Relaxed structures: CdTe/Hg0.5Mg0.5S0.25Te0.75 on CdTe(001)

Each layer is strained to the substrate's lattice, and an alloy is one quasirandom cell.

A superlattice of the two layers (Cd24Hg10Mg14S5Te43), relaxed in r2SCAN:
96
Lattice="9.232 0 0 0 9.232 0 0 0 37.522" pbc="T T T"
Cd 0.012 0.024 0.834
Cd 4.638 0.177 0.776
Cd 4.64 4.433 0.767
Cd 0.008 4.588 0.809
Te 2.34 0.039 2.421
Te 6.923 0.036 2.441
Te 2.336 4.577 2.406
Te 6.927 4.581 2.43
Cd 2.349 6.92 3.994
Cd 6.907 6.921 4.014
Cd 2.303 2.313 4.087
Cd 6.944 2.312 4.099
Te 0.017 6.923 5.62
Te 0.011 2.311 5.723
Te 4.621 2.311 5.703
Te 4.622 6.922 5.674
Cd 4.622 4.624 7.315
Cd 0.007 4.651 7.302
Cd 0.007 9.199 7.298
Cd 4.622 9.225 7.311
Te 2.311 4.626 8.939
Te 6.933 4.625 8.939
Te 2.311 9.226 8.935
Te 6.933 9.227 8.937
Cd 2.311 2.309 10.555
Cd 6.927 2.31 10.56
Cd 2.314 6.927 10.569
Cd 6.924 6.926 10.573
Te 0.006 2.312 12.192
Te 4.616 2.311 12.195
Te 0.005 6.928 12.196
Te 4.616 6.928 12.203
Cd 0.009 0.005 13.818
Cd 4.611 0.004 13.829
Cd 0.012 4.619 13.82
Cd 4.607 4.619 13.829
Te 6.93 0.002 15.444
Te 6.929 4.628 15.442
Te 2.306 4.629 15.474
Te 2.305 9.227 15.465
Cd 2.314 2.305 17.083
Cd 6.917 2.315 17.056
Cd 2.291 6.936 17.121
Cd 6.934 6.932 17.078
Te 4.627 2.315 18.711
Te 9.22 2.331 18.691
Te 4.63 6.938 18.722
Te 9.211 6.909 18.76
Mg 4.673 0.017 20.262
Mg 4.647 4.622 20.259
Mg 9.198 4.583 20.309
Hg 9.171 0.044 20.363
Te 2.324 4.654 21.787
Te 2.375 9.228 21.838
Te 6.902 4.564 21.883
Te 6.847 0.052 22.004
Hg 2.39 2.333 23.408
Mg 2.308 6.93 23.382
Mg 6.905 6.879 23.418
Mg 6.681 2.366 23.606
Te 9.21 2.319 24.933
S 4.597 2.399 24.923
Te 4.582 6.818 24.919
Te 0.018 6.907 24.934
Hg 4.628 0.117 26.234
Mg 4.398 4.389 26.392
Hg 9.226 0.007 26.55
Hg 0.155 4.594 26.578
S 2.444 4.565 27.894
Te 6.794 4.657 27.861
Te 2.412 0.041 27.976
Te 6.821 9.224 28.013
Hg 2.454 6.772 29.306
Hg 6.786 2.398 29.496
Hg 2.43 2.472 29.485
Mg 6.687 6.874 29.521
Te 9.225 6.829 30.78
Te 0.015 2.349 30.901
S 4.592 2.349 30.949
S 4.645 6.884 30.867
Mg 4.612 9.225 31.897
Mg 4.638 4.627 32.009
Hg 0.018 9.167 32.412
Mg 0 4.617 32.467
Te 6.751 0.028 33.727
Te 2.447 4.656 33.743
Te 2.495 9.183 33.734
Te 6.802 4.58 33.779
Mg 6.861 6.933 35.243
Hg 2.493 2.301 35.299
Mg 2.381 6.919 35.337
Mg 6.678 2.296 35.388
Te 9.203 2.295 36.694
Te 9.219 6.933 36.737
S 4.676 2.301 36.828
Te 4.647 6.927 36.896
